Relaxed structures: Li2MoOF5

One point defect at a time was put into Li2MoOF5: F interstitial; Cu interstitial. The perfect cell has 27 atoms. Its lattice was held, and the atoms relaxed.

Li2MoOF5 (Cm), spin-polarized, relaxed in r2SCAN+D3(BJ)-ATM:
{"group": "Cm", "cell": {"a": 4.874, "b": 8.543, "c": 4.507, "beta": 90.09}, "sites": [["F", "2a", 0.1729, 0, 0.7694], ["F", "4b", 0.1455, 0.3394, 0.7819], ["F", "4b", 0.3146, 0.1628, 0.2779], ["Li", "4b", 0.4986, 0.3348, 0.0053], ["Mo", "2a", 0.0126, 0.5, 0.5008], ["O", "2a", 0.2919, 0.5, 0.2813]]}

A neutral F interstitial in Li2MoOF5 (Cm), 27-atom cell, spin-polarized, relaxed in r2SCAN:
28
Lattice="-4.917 0 4.5069 2.4228 -4.2902 4.5259 2.4228 4.2902 4.5259" pbc="T T T"
F -0.836 0.102 1.008
O 0.972 0.102 3.139
Li 2.348 -2.83 4.401
Li -0.031 -1.349 4.441
Li -0.032 1.553 4.44
Li 2.348 3.034 4.401
F -0.689 -2.834 5.45
F 1.774 -1.251 5.411
F -3.258 -1.115 5.36
F -3.257 1.32 5.36
F 1.774 1.455 5.411
F -0.689 3.038 5.45
F -0.872 0.102 5.529
Mo -0.068 -4.188 6.748
Mo 2.323 0.102 6.749
Mo -2.519 0.102 6.752
F -2.019 -1.688 7.212
F -2.018 1.892 7.213
F 0.852 -2.772 7.76
F 3.176 -1.31 7.829
O 0.988 0.103 7.756
F 3.176 1.515 7.83
F 0.852 2.976 7.761
F -1.349 0.101 8.27
Li -0.035 -1.285 9.178
Li -0.035 1.491 9.174
F -0.738 0.102 10.44
O 0.989 0.102 12.244

A neutral F interstitial in Li2MoOF5 (Cm), 27-atom cell, spin-polarized, relaxed in PBEsol:
28
Lattice="-4.9481 0 4.5035 2.4348 -4.3117 4.5188 2.4348 4.3117 4.5188" pbc="T T T"
F -0.851 0.102 1.007
O 0.986 0.103 3.145
Li 2.361 -2.847 4.386
Li -0.032 -1.348 4.43
Li -0.032 1.554 4.43
Li 2.361 3.052 4.386
F -3.283 -1.109 5.349
F -3.283 1.315 5.349
F 1.788 -1.247 5.413
F 1.787 1.453 5.413
F -0.688 -2.85 5.45
F -0.894 0.103 5.524
F -0.688 3.055 5.45
Mo -0.061 -4.209 6.735
Mo -2.535 0.103 6.737
Mo 2.335 0.103 6.742
F -2.051 -1.691 7.197
F -2.051 1.896 7.197
F 0.854 -2.801 7.746
F 0.853 3.006 7.746
F 3.187 -1.31 7.815
O 0.998 0.103 7.759
F 3.186 1.516 7.816
F -1.342 0.103 8.236
Li -0.039 -1.289 9.188
Li -0.038 1.495 9.185
F -0.765 0.103 10.426
O 0.991 0.103 12.216

A neutral F interstitial in Li2MoOF5 (Cm), 27-atom cell, spin-polarized, relaxed in r2SCAN+D3(BJ)-ATM:
28
Lattice="-4.895 0 4.4913 2.4156 -4.2713 4.5142 2.4156 4.2713 4.5142" pbc="T T T"
F -0.827 0.102 1.007
O 0.961 0.102 3.134
Li 2.344 -2.817 4.387
Li -0.027 -1.341 4.426
Li -0.027 1.544 4.426
Li 2.344 3.02 4.387
F -3.242 -1.117 5.344
F -3.242 1.32 5.344
F -0.685 -2.818 5.431
F 1.767 -1.251 5.394
F 1.767 1.454 5.394
F -0.685 3.022 5.431
F -0.86 0.102 5.514
Mo -0.067 -4.169 6.729
Mo -2.507 0.102 6.734
Mo 2.318 0.102 6.728
F -2 -1.685 7.194
F -2 1.888 7.194
F 0.85 -2.751 7.741
O 0.983 0.102 7.737
F 0.85 2.955 7.741
F 3.169 -1.309 7.809
F 3.169 1.513 7.809
F -1.346 0.101 8.257
Li -0.028 -1.281 9.132
Li -0.027 1.485 9.131
F -0.722 0.102 10.413
O 0.986 0.102 12.218

A neutral Cu interstitial in Li2MoOF5 (Cm), 27-atom cell, spin-polarized, relaxed in r2SCAN:
28
Lattice="-4.917 0 4.5069 2.4228 -4.2902 4.5259 2.4228 4.2902 4.5259" pbc="T T T"
F -0.755 0.027 0.951
O 0.951 0.013 3.188
Li 0.013 -1.48 4.454
Li -0.027 1.367 4.53
F -3.232 -1.432 5.421
F 1.694 -1.343 5.431
F 1.67 1.421 5.4
F -0.702 -2.922 5.468
F -3.185 1.454 5.468
F -0.81 2.819 5.521
F -0.919 -0.051 5.56
Mo -2.637 -0.048 6.666
Mo 2.322 0.059 6.679
Mo 0.006 4.272 6.722
F -1.771 -1.509 7.647
F 3.334 -1.349 7.702
O 0.932 0.113 7.707
F -1.678 1.388 7.672
F 3.288 1.429 7.72
F 1 -2.914 7.781
F 0.931 2.87 7.771
Cu 0.046 -1.308 8.49
Li -2.476 -2.973 8.825
Li 0.045 1.485 8.927
Li -2.487 2.943 9.043
F -0.865 -0.002 10.015
Li 0.014 -1.379 11.121
O 0.931 -0.072 12.233

A neutral Cu interstitial in Li2MoOF5 (Cm), 27-atom cell, spin-polarized, relaxed in PBEsol:
28
Lattice="-4.9481 0 4.5035 2.4348 -4.3117 4.5188 2.4348 4.3117 4.5188" pbc="T T T"
F -0.814 0.003 0.964
O 0.958 0.021 3.202
Li 0.021 -1.459 4.445
Li -0.036 1.353 4.532
Li 2.433 2.916 4.547
F -3.257 -1.433 5.396
F -3.209 1.444 5.436
F 1.676 1.413 5.414
F -0.684 -2.928 5.49
F 1.707 -1.343 5.454
F -0.768 2.873 5.502
F -0.933 -0.057 5.574
Mo -2.661 -0.049 6.664
Mo 2.372 0.066 6.676
F -1.817 -1.568 7.643
F 3.383 -1.345 7.685
F -1.688 1.42 7.66
F 3.317 1.441 7.724
F 0.919 2.907 7.745
F 0.961 -2.957 7.761
O 1.006 0.123 7.751
Cu -0.014 -1.264 8.332
Li -2.516 -2.94 8.888
Li 0.017 1.477 8.913
F -0.862 0.001 10.017
Li 0.003 -1.445 11.033
Mo 2.421 -0.016 11.233
O 0.959 -0.071 12.193

A neutral Cu interstitial in Li2MoOF5 (Cm), 27-atom cell, spin-polarized, relaxed in r2SCAN+D3(BJ)-ATM:
28
Lattice="-4.895 0 4.4913 2.4156 -4.2713 4.5142 2.4156 4.2713 4.5142" pbc="T T T"
F -0.745 0.027 0.948
O 0.944 0.013 3.184
Li 0.017 -1.469 4.439
Li -0.015 1.364 4.506
F -0.699 -2.905 5.45
F -3.218 -1.432 5.402
F 1.691 -1.343 5.415
F 1.665 1.42 5.386
F -3.173 1.453 5.448
F -0.908 -0.048 5.538
F -0.802 2.802 5.504
Mo -2.623 -0.049 6.644
Mo 2.313 0.058 6.664
Mo 0.011 4.254 6.701
F -1.76 -1.511 7.62
F 3.322 -1.35 7.688
O 0.921 0.115 7.686
F -1.665 1.384 7.653
F 3.279 1.426 7.704
F 0.933 2.854 7.749
F 1.007 -2.897 7.754
Cu 0.047 -1.306 8.477
Li -2.463 -2.956 8.801
Li 0.048 1.479 8.897
Li -2.469 2.927 9.011
F -0.852 0.001 9.989
Li 0.019 -1.373 11.093
O 0.93 -0.071 12.201
